Relaxed structures from a DFT study of the Al vacancy at the threading mixed (a+c) dislocation in AlN (P63mc)

They can include metastable forms and reference structures, such as a clean host or a free molecule. Learned potentials proposed many of the starting structures, and made any amorphous part.

The defect in the dipole's cell (Al335N336, charge -1), relaxed in r2SCAN:
671
Lattice="18.421 -18.8895 1.8583 18.7425 18.8895 -2.6399 0 0 9.9566" pbc="T T T"
N 21.318 8.983 -1.507
N 16.706 11.741 -1.469
N 22.891 11.659 -1.537
N 19.829 11.698 -1.421
N 15.295 14.499 -1.375
Al 27.484 7.272 -1.342
N 18.457 14.42 -1.256
N 21.547 14.378 -1.284
Al 25.939 9.864 -1.249
Al 13.5 9.947 -1.138
Al 15.118 7.206 -0.986
Al 24.442 7.213 -1.037
Al 22.878 9.875 -0.981
Al 24.458 12.525 -1.014
N 20.376 17.098 -0.992
N 17.291 17.151 -0.99
Al 26.077 4.59 -0.925
Al 18.27 7.215 -0.866
Al 21.379 7.202 -0.882
Al 16.658 9.923 -0.932
Al 19.79 9.897 -0.879
Al 15.137 12.659 -0.933
Al 16.85 4.515 -0.779
Al 23.051 4.522 -0.788
Al 18.295 12.603 -0.795
Al 21.402 12.572 -0.819
Al 34.506 0.979 -0.685
Al 27.924 2.117 -0.664
Al 19.977 4.517 -0.739
Al 31.504 1.209 -0.647
Al 18.702 1.818 -0.556
Al 21.8 1.817 -0.566
Al 24.89 1.853 -0.617
N 31.719 4.58 -0.604
Al 16.938 15.336 -0.615
Al 20.054 15.286 -0.586
Al 29.582 -0.413 -0.481
Al 23.61 -0.876 -0.343
Al 26.682 -0.788 -0.341
Al 33.331 3.711 -0.293
Al 18.884 18.013 -0.3
Al 25.468 -3.555 -0.073
Al 9.439 0.454 -0.072
N 30.388 -4.29 -0.008
Al 6.544 0.779 0.046
Al 3.484 0.869 0.043
N 7.085 4.416 -0.023
Al 28.666 -3.442 0.139
Al 27.195 -6.234 0.212
Al 13.182 -3.68 0.231
N 28.963 4.683 0.295
N 8.832 7.102 0.308
Al 5.413 3.54 0.373
Al 30.461 3.724 0.496
N 10.372 4.273 0.486
N 27.468 7.255 0.537
N 10.407 9.921 0.474
Al 30.358 -6.12 0.564
N 8.713 -4.662 0.632
Al 8.61 3.435 0.597
N 25.908 9.88 0.637
Al 11.766 -6.368 0.699
Al 7.186 6.21 0.697
N 11.968 7.117 0.666
N 7.168 -7.272 0.799
N 24.435 7.207 0.848
N 13.523 9.946 0.78
N 32.627 -1.604 0.89
Al 29.051 6.382 0.933
N 15.135 7.192 0.928
N 22.86 9.887 0.911
N 24.414 12.56 0.875
Al 10.251 -9.009 0.974
Al 10.269 -3.876 0.997
N 13.689 4.412 0.978
N 26.137 4.553 0.964
N 18.283 7.207 1.039
N 21.384 7.198 1.015
N 16.669 9.924 0.976
N 19.786 9.903 1.021
N 15.157 12.671 0.977
Al 32.223 -3.413 1.093
N 16.872 4.494 1.13
N 23.082 4.506 1.104
Al 10.361 6.127 1.05
Al 27.486 9.01 1.072
N 18.286 12.62 1.108
N 21.374 12.596 1.077
Al 8.741 -6.411 1.204
N 5.814 -4.574 1.167
N 34.517 1.026 1.218
N 31.514 1.297 1.213
N 27.976 2.03 1.22
N 19.999 4.503 1.162
Al 11.939 8.977 1.21
N 12.509 1.611 1.338
N 15.619 1.762 1.329
N 18.721 1.799 1.348
N 21.817 1.8 1.336
N 24.904 1.825 1.278
N 20.01 15.319 1.315
N 16.903 15.36 1.291
N 29.547 -0.471 1.373
Al 13.562 6.261 1.431
Al 26.01 6.35 1.375
Al 24.419 8.983 1.399
Al 13.517 11.791 1.372
N 7.789 -1.966 1.497
N 26.677 -0.812 1.543
Al 15.08 9.025 1.473
N 4.716 -1.835 1.597
N 11.324 -1.328 1.636
N 14.36 -0.994 1.641
N 17.45 -0.919 1.582
N 20.538 -0.909 1.557
N 23.622 -0.896 1.556
Al 34.243 -0.799 1.578
Al 12.173 3.439 1.554
Al 27.79 3.838 1.607
N 33.351 3.788 1.587
Al 16.726 6.315 1.616
Al 22.952 6.305 1.59
Al 18.228 9.014 1.598
Al 21.341 8.989 1.576
Al 16.69 11.73 1.601
Al 22.911 11.652 1.551
N 18.847 18.054 1.599
N 22.305 -14.388 1.689
N 19.178 -14.341 1.678
Al 7.375 -3.747 1.727
Al 15.337 3.583 1.733
Al 24.672 3.633 1.703
Al 19.857 6.31 1.662
Al 19.827 11.689 1.658
Al 15.252 14.465 1.692
N 16.11 -14.273 1.77
N 20.914 -11.687 1.845
N 19.25 -3.617 1.764
N 22.354 -3.617 1.756
N 25.492 -3.58 1.835
Al 31.311 -0.516 1.767
N 9.414 0.486 1.792
Al 18.474 3.613 1.8
Al 21.584 3.61 1.792
Al 18.43 14.397 1.818
Al 21.533 14.358 1.799
Al 18.832 -17.977 1.912
N 17.807 -11.651 1.911
N 24.069 -11.734 1.923
N 19.417 -8.995 1.935
N 22.542 -9.018 1.93
N 20.938 -6.318 1.878
N 24.069 -6.315 1.931
N 16.179 -3.634 1.864
N 6.553 0.819 1.937
N 3.505 0.898 1.942
Al 26.532 1.024 1.933
N 17.838 -6.314 1.95
Al 4.382 -3.644 1.976
N 28.687 -3.456 2.032
Al 14.138 0.834 2.02
Al 17.215 0.897 2.008
Al 20.308 0.906 2.003
Al 23.412 0.923 1.983
Al 29.686 1.521 1.99
Al 33.048 2.006 1.97
N 14.723 -11.637 2.141
N 16.322 -8.992 2.09
N 25.693 -9.022 2.066
N 27.223 -6.248 2.122
N 13.156 -3.756 2.098
Al 17.268 17.13 2.087
Al 20.348 17.076 2.084
Al 17.616 -15.253 2.223
Al 20.703 -15.294 2.179
N 14.776 -6.34 2.168
Al 19.032 -1.804 2.224
Al 22.122 -1.797 2.212
Al 25.221 -1.746 2.237
Al 28.309 -1.593 2.213
Al 11.174 0.524 2.181
Al 15.957 -1.825 2.289
Al 9.486 -1.487 2.333
Al 6.333 -1.017 2.273
Al 3.227 -0.923 2.32
N 30.408 3.538 2.29
N 5.435 3.576 2.281
Al 19.346 -12.584 2.404
Al 22.456 -12.616 2.404
N 13.259 -8.97 2.411
Al 20.824 -4.507 2.387
Al 23.952 -4.489 2.424
Al 12.904 -1.967 2.397
Al 16.281 -12.55 2.548
Al 20.971 -9.904 2.492
Al 19.402 -7.204 2.513
Al 22.509 -7.209 2.498
N 30.407 -6.129 2.489
Al 17.745 -4.511 2.452
N 8.62 3.436 2.485
N 11.707 -11.586 2.619
Al 17.882 -9.889 2.576
Al 24.1 -9.927 2.554
Al 25.654 -7.185 2.617
N 11.716 -6.338 2.577
Al 14.722 -4.554 2.647
Al 27.14 -4.389 2.583
Al 8.185 1.594 2.645
Al 5.1 1.744 2.642
Al 2.015 1.804 2.63
Al 31.917 4.58 2.57
N 7.216 6.228 2.607
Al 16.337 -7.216 2.669
Al 14.816 -9.886 2.819
Al 27.245 -9.941 2.76
N 10.145 -3.658 2.768
N 29.026 6.221 2.83
Al 13.24 -12.555 2.87
N 10.206 -8.99 2.853
Al 28.803 -7.11 2.882
Al 13.295 -7.214 2.99
N 32.165 -3.437 2.972
Al 7.085 4.377 3.039
N 10.418 6.128 2.973
N 27.448 8.945 2.951
N 8.689 -6.36 3.083
Al 11.705 -4.554 3.097
Al 30.425 -4.28 3.088
N 11.974 8.962 3.127
Al 11.79 -9.864 3.24
N 25.961 6.311 3.25
N 13.59 6.244 3.343
N 24.382 8.961 3.286
N 13.544 11.793 3.289
Al 10.265 -7.249 3.446
N 12.151 3.452 3.445
Al 8.802 7.091 3.368
N 15.098 9.02 3.384
N 22.895 11.654 3.44
N 34.22 -0.751 3.472
N 27.747 3.755 3.517
N 16.722 6.301 3.521
N 22.917 6.28 3.483
N 18.226 9.011 3.501
N 21.322 8.98 3.472
Al 10.38 9.918 3.535
N 16.705 11.745 3.51
N 7.28 -3.663 3.594
N 31.301 -0.518 3.632
N 15.315 3.563 3.64
N 24.628 3.595 3.591
Al 10.428 4.303 3.575
N 19.834 6.293 3.562
Al 27.562 7.173 3.593
N 19.83 11.698 3.557
N 15.286 14.511 3.609
Al 8.832 -4.626 3.747
N 18.442 3.589 3.705
N 21.544 3.582 3.692
Al 11.952 7.13 3.726
Al 25.959 9.834 3.724
N 18.456 14.421 3.723
N 21.548 14.376 3.694
N 18.852 -17.948 3.812
N 26.47 0.973 3.838
Al 29.557 4.431 3.779
Al 13.501 9.949 3.84
Al 7.222 -7.26 3.898
N 4.319 -3.601 3.869
N 14.112 0.802 3.916
N 17.18 0.866 3.908
N 20.266 0.876 3.905
N 23.363 0.89 3.888
N 29.569 1.33 3.862
N 32.999 2.069 3.856
Al 24.469 7.203 3.941
Al 32.632 -1.629 3.991
Al 13.667 4.455 4.038
Al 26.158 4.585 4.004
Al 15.12 7.206 3.993
Al 16.658 9.924 4.046
Al 22.886 9.869 3.995
Al 24.465 12.514 3.963
Al 15.134 12.666 4.045
N 20.378 17.098 3.987
N 17.296 17.155 3.99
N 20.723 -15.265 4.084
N 17.634 -15.221 4.122
N 18.992 -1.834 4.124
N 22.083 -1.828 4.113
N 25.181 -1.789 4.138
N 28.242 -1.681 4.086
N 11.158 0.556 4.057
Al 18.274 7.214 4.112
Al 21.389 7.199 4.096
Al 19.793 9.896 4.099
N 15.917 -1.861 4.186
N 9.428 -1.38 4.236
N 6.279 -0.964 4.176
N 3.178 -0.879 4.221
Al 16.854 4.515 4.199
Al 19.989 4.517 4.237
Al 23.091 4.515 4.18
Al 18.296 12.604 4.183
Al 21.405 12.57 4.158
N 19.352 -12.559 4.302
N 22.472 -12.592 4.308
Al 5.828 -4.598 4.264
N 17.705 -4.534 4.346
N 20.796 -4.527 4.288
N 23.934 -4.513 4.331
N 12.885 -2.02 4.277
Al 34.468 1.011 4.289
Al 27.95 2.023 4.309
N 16.279 -12.514 4.436
N 20.97 -9.893 4.393
N 19.381 -7.208 4.41
N 22.501 -7.215 4.402
Al 31.393 1.273 4.361
Al 12.509 1.676 4.408
Al 15.604 1.793 4.403
Al 18.703 1.818 4.423
Al 21.8 1.819 4.415
Al 24.894 1.855 4.37
N 31.683 4.751 4.385
Al 16.936 15.34 4.361
Al 20.055 15.286 4.391
Al 17.362 -17.035 4.521
N 17.868 -9.873 4.469
N 24.112 -9.922 4.462
N 25.663 -7.202 4.529
N 14.661 -4.586 4.531
N 27.136 -4.431 4.501
Al 29.592 -0.512 4.489
N 8.137 1.655 4.537
N 1.973 1.845 4.529
N 5.061 1.79 4.541
N 16.299 -7.219 4.558
Al 7.737 -2.041 4.595
Al 20.522 -0.89 4.634
Al 23.61 -0.874 4.635
Al 26.688 -0.793 4.635
N 13.228 -12.517 4.732
N 27.273 -9.954 4.677
N 14.788 -9.87 4.704
Al 4.684 -1.867 4.674
Al 11.293 -1.21 4.732
Al 14.347 -0.953 4.717
Al 17.436 -0.895 4.659
Al 33.193 3.767 4.742
Al 18.886 18.013 4.678
Al 19.206 -14.372 4.762
Al 22.32 -14.416 4.763
N 28.834 -7.135 4.8
Al 19.24 -3.599 4.841
Al 22.339 -3.598 4.828
Al 16.154 -14.315 4.88
Al 20.925 -11.701 4.923
N 13.238 -7.239 4.873
Al 16.179 -3.61 4.949
Al 25.475 -3.555 4.9
Al 9.439 0.454 4.908
Al 17.839 -11.666 4.999
Al 24.062 -11.746 4.991
Al 19.428 -8.994 5.016
Al 22.537 -9.016 5.003
Al 17.845 -6.301 5.032
Al 20.933 -6.305 4.954
Al 24.053 -6.301 5.003
N 11.622 -4.636 4.966
N 30.392 -4.276 4.986
Al 6.542 0.78 5.025
Al 3.48 0.871 5.021
N 7.082 4.415 4.955
N 11.74 -9.897 5.118
Al 25.673 -9.021 5.132
Al 28.673 -3.411 5.146
Al 14.779 -11.656 5.231
Al 16.352 -8.991 5.176
Al 27.198 -6.231 5.187
Al 13.181 -3.683 5.21
N 10.207 -7.289 5.326
Al 14.798 -6.326 5.262
N 8.831 7.1 5.287
Al 5.408 3.54 5.351
Al 13.305 -8.997 5.506
Al 30.359 -6.117 5.543
N 10.371 4.272 5.464
N 27.463 7.215 5.474
N 10.407 9.915 5.452
N 8.714 -4.676 5.608
Al 8.609 3.434 5.574
N 11.968 7.115 5.644
N 25.908 9.872 5.608
Al 11.799 -11.661 5.721
Al 11.768 -6.38 5.677
Al 7.184 6.208 5.675
N 7.177 -7.292 5.779
N 29.179 4.513 5.766
N 24.436 7.21 5.831
N 13.524 9.944 5.758
N 32.642 -1.573 5.893
N 26.059 4.572 5.876
Al 29.046 6.396 5.923
N 15.135 7.191 5.906
N 22.859 9.886 5.888
N 24.415 12.556 5.851
Al 10.268 -9.036 5.956
Al 10.269 -3.89 5.971
N 13.689 4.411 5.956
Al 10.36 6.126 6.028
N 18.282 7.207 6.016
N 21.382 7.198 5.992
Al 27.482 8.986 6.027
N 16.669 9.923 5.954
N 19.786 9.903 5.999
N 15.154 12.671 5.954
N 5.816 -4.582 6.145
Al 32.21 -3.384 6.075
N 16.871 4.494 6.107
N 19.997 4.503 6.139
N 23.073 4.502 6.076
N 18.286 12.619 6.086
N 21.374 12.595 6.055
Al 8.747 -6.425 6.182
N 34.512 1.032 6.189
N 27.988 1.939 6.18
Al 11.939 8.975 6.188
N 29.593 -0.77 6.291
N 31.447 1.335 6.26
N 12.508 1.612 6.316
N 15.62 1.763 6.307
N 18.722 1.799 6.326
N 21.82 1.799 6.317
N 24.922 1.825 6.276
N 20.01 15.317 6.293
N 16.902 15.356 6.267
N 17.315 -16.989 6.416
Al 27.576 3.705 6.44
Al 13.562 6.26 6.409
Al 26.005 6.346 6.351
Al 24.418 8.984 6.377
Al 13.516 11.788 6.35
N 7.791 -1.971 6.474
N 20.539 -0.909 6.535
N 23.624 -0.9 6.534
N 26.69 -0.849 6.535
Al 12.172 3.439 6.531
Al 15.08 9.024 6.451
Al 22.911 11.652 6.528
N 4.717 -1.838 6.575
N 11.326 -1.325 6.615
N 14.362 -0.993 6.619
N 17.451 -0.919 6.56
Al 34.246 -0.795 6.558
N 33.269 3.804 6.613
Al 16.726 6.315 6.593
Al 19.855 6.31 6.639
Al 22.948 6.303 6.561
Al 18.227 9.014 6.575
Al 21.34 8.989 6.553
Al 16.69 11.73 6.578
Al 19.827 11.688 6.635
N 18.843 18.05 6.578
N 22.297 -14.389 6.668
N 19.159 -14.342 6.661
Al 7.378 -3.753 6.703
N 19.25 -3.616 6.741
N 22.352 -3.619 6.733
Al 15.337 3.583 6.711
Al 24.645 3.635 6.695
Al 15.249 14.463 6.665
N 16.058 -14.278 6.773
N 20.908 -11.689 6.824
N 16.179 -3.633 6.842
N 25.486 -3.596 6.811
Al 31.263 -0.49 6.755
N 9.413 0.484 6.771
Al 18.472 3.613 6.778
Al 21.576 3.609 6.769
Al 18.43 14.395 6.795
Al 21.533 14.356 6.776
Al 18.819 -17.97 6.888
N 17.798 -11.65 6.892
N 24.066 -11.737 6.902
N 19.415 -8.995 6.914
N 22.54 -9.021 6.908
N 17.838 -6.311 6.928
N 20.937 -6.319 6.856
N 24.065 -6.321 6.909
N 6.553 0.816 6.914
N 3.504 0.897 6.92
Al 26.557 0.98 6.93
Al 29.758 1.957 6.924
Al 33.056 1.996 6.922
N 25.689 -9.03 7.044
Al 4.384 -3.648 6.954
Al 14.138 0.835 6.998
Al 17.215 0.898 6.986
Al 20.309 0.905 6.982
Al 23.416 0.918 6.961
N 30.027 3.93 6.967
N 14.709 -11.605 7.123
N 16.322 -8.983 7.068
N 14.775 -6.337 7.146
N 27.214 -6.271 7.099
N 13.155 -3.754 7.077
N 28.667 -3.52 7.058
Al 17.263 17.119 7.062
Al 20.347 17.073 7.062
Al 20.691 -15.293 7.157
Al 17.58 -15.249 7.206
Al 19.032 -1.804 7.202
Al 22.122 -1.799 7.19
Al 25.219 -1.763 7.212
Al 28.327 -1.654 7.225
Al 11.173 0.523 7.16
Al 15.958 -1.824 7.267
Al 9.49 -1.498 7.312
Al 6.336 -1.02 7.25
Al 3.228 -0.925 7.298
N 5.432 3.575 7.258
Al 19.336 -12.585 7.383
Al 22.451 -12.617 7.383
N 13.251 -8.96 7.389
Al 17.745 -4.51 7.43
Al 20.823 -4.508 7.365
Al 23.945 -4.496 7.401
Al 12.906 -1.964 7.374
Al 31.739 4.596 7.412
Al 16.256 -12.543 7.521
Al 20.968 -9.906 7.471
Al 24.097 -9.931 7.532
Al 19.4 -7.204 7.491
Al 22.506 -7.212 7.476
N 30.407 -6.142 7.464
N 8.618 3.435 7.463
N 11.674 -11.563 7.6
Al 17.878 -9.888 7.554
Al 16.337 -7.211 7.647
Al 25.647 -7.197 7.595
N 11.71 -6.333 7.556
Al 14.721 -4.551 7.624
Al 27.116 -4.426 7.565
Al 8.185 1.592 7.623
Al 5.1 1.743 7.619
Al 2.015 1.803 7.607
N 7.214 6.227 7.585
Al 27.243 -9.945 7.738
N 10.142 -3.653 7.74
Al 14.813 -9.868 7.799
N 10.196 -8.983 7.834
N 28.93 6.444 7.778
Al 13.216 -12.515 7.875
Al 28.8 -7.117 7.858
N 27.415 8.995 7.916
Al 13.292 -7.205 7.967
N 32.156 -3.431 7.955
Al 7.084 4.376 8.017
N 10.418 6.127 7.951
N 8.685 -6.356 8.06
Al 11.703 -4.548 8.075
Al 30.407 -4.293 8.05
N 11.973 8.962 8.105
Al 11.78 -9.845 8.219
N 25.942 6.32 8.246
N 27.471 3.68 8.288
N 13.589 6.244 8.321
Al 8.801 7.091 8.347
N 24.374 8.971 8.268
N 13.544 11.79 8.269
Al 10.259 -7.244 8.427
N 12.15 3.452 8.423
Al 28.971 4.718 8.413
N 15.097 9.019 8.362
N 34.207 -0.766 8.453
N 16.72 6.3 8.499
N 19.827 6.293 8.54
N 22.9 6.282 8.457
N 18.225 9.011 8.479
Al 10.379 9.917 8.513
N 7.278 -3.663 8.57
N 31.258 -0.512 8.628
N 15.313 3.563 8.619
N 24.569 3.603 8.592
Al 10.428 4.303 8.554
Al 8.832 -4.622 8.727
N 18.435 3.588 8.683
N 21.523 3.58 8.67
Al 11.951 7.13 8.704
N 18.849 -17.946 8.79
N 4.32 -3.603 8.847
N 26.503 0.97 8.835
N 33.065 2.035 8.8
Al 7.223 -7.265 8.873
Al 32.601 -1.651 8.941
N 14.111 0.802 8.894
N 17.179 0.866 8.886
N 20.265 0.873 8.883
N 23.365 0.882 8.862
N 29.694 1.644 8.853
N 11.157 0.556 9.036
Al 13.666 4.455 9.017
N 20.715 -15.265 9.061
N 17.61 -15.218 9.103
N 18.992 -1.835 9.102
N 22.084 -1.83 9.092
N 25.185 -1.793 9.114
N 28.282 -1.647 9.113
Al 5.829 -4.6 9.241
N 15.917 -1.86 9.164
N 9.43 -1.382 9.216
N 6.279 -0.965 9.154
N 3.177 -0.88 9.199
N 19.344 -12.56 9.28
N 22.468 -12.593 9.286
N 17.704 -4.535 9.325
N 20.795 -4.528 9.266
N 23.931 -4.514 9.31
N 12.886 -2.018 9.254
N 16.256 -12.508 9.409
N 17.864 -9.874 9.447
N 20.968 -9.894 9.371
N 24.11 -9.923 9.441
N 19.379 -7.209 9.388
N 22.5 -7.217 9.381
Al 12.509 1.677 9.386
Al 15.604 1.793 9.381
Al 17.361 -17.035 9.499
N 16.298 -7.218 9.537
N 25.66 -7.204 9.509
N 14.661 -4.582 9.509
N 27.12 -4.437 9.481
N 8.138 1.655 9.515
N 1.98 1.844 9.506
N 5.064 1.79 9.519
Al 7.737 -2.041 9.573
Al 17.436 -0.895 9.638
Al 20.522 -0.891 9.613
Al 19.197 -14.373 9.737
Al 22.317 -14.416 9.74
N 27.271 -9.955 9.655
N 14.78 -9.864 9.687
Al 4.685 -1.869 9.651
Al 11.294 -1.209 9.709
Al 14.348 -0.952 9.695
Al 16.122 -14.309 9.842
N 13.177 -12.484 9.764
N 28.83 -7.136 9.778
Al 19.239 -3.599 9.82
Al 22.337 -3.599 9.808
Al 20.921 -11.702 9.9
N 13.237 -7.224 9.851
Al 20.932 -6.306 9.933
N 11.619 -4.625 9.944
Al 16.18 -3.608 9.927
Al 17.828 -11.669 9.974
Al 24.061 -11.747 9.969
Al 19.426 -8.996 9.994
Al 22.535 -9.017 9.982
Al 17.845 -6.302 10.011
Al 24.052 -6.302 9.982
N 11.731 -9.848 10.098
Al 25.672 -9.022 10.111
Al 14.767 -11.652 10.213
Al 16.35 -8.99 10.156
Al 14.8 -6.32 10.24
N 10.2 -7.267 10.305
Al 13.306 -8.977 10.486
Al 11.77 -11.586 10.712
N 17.333 -16.996 11.396
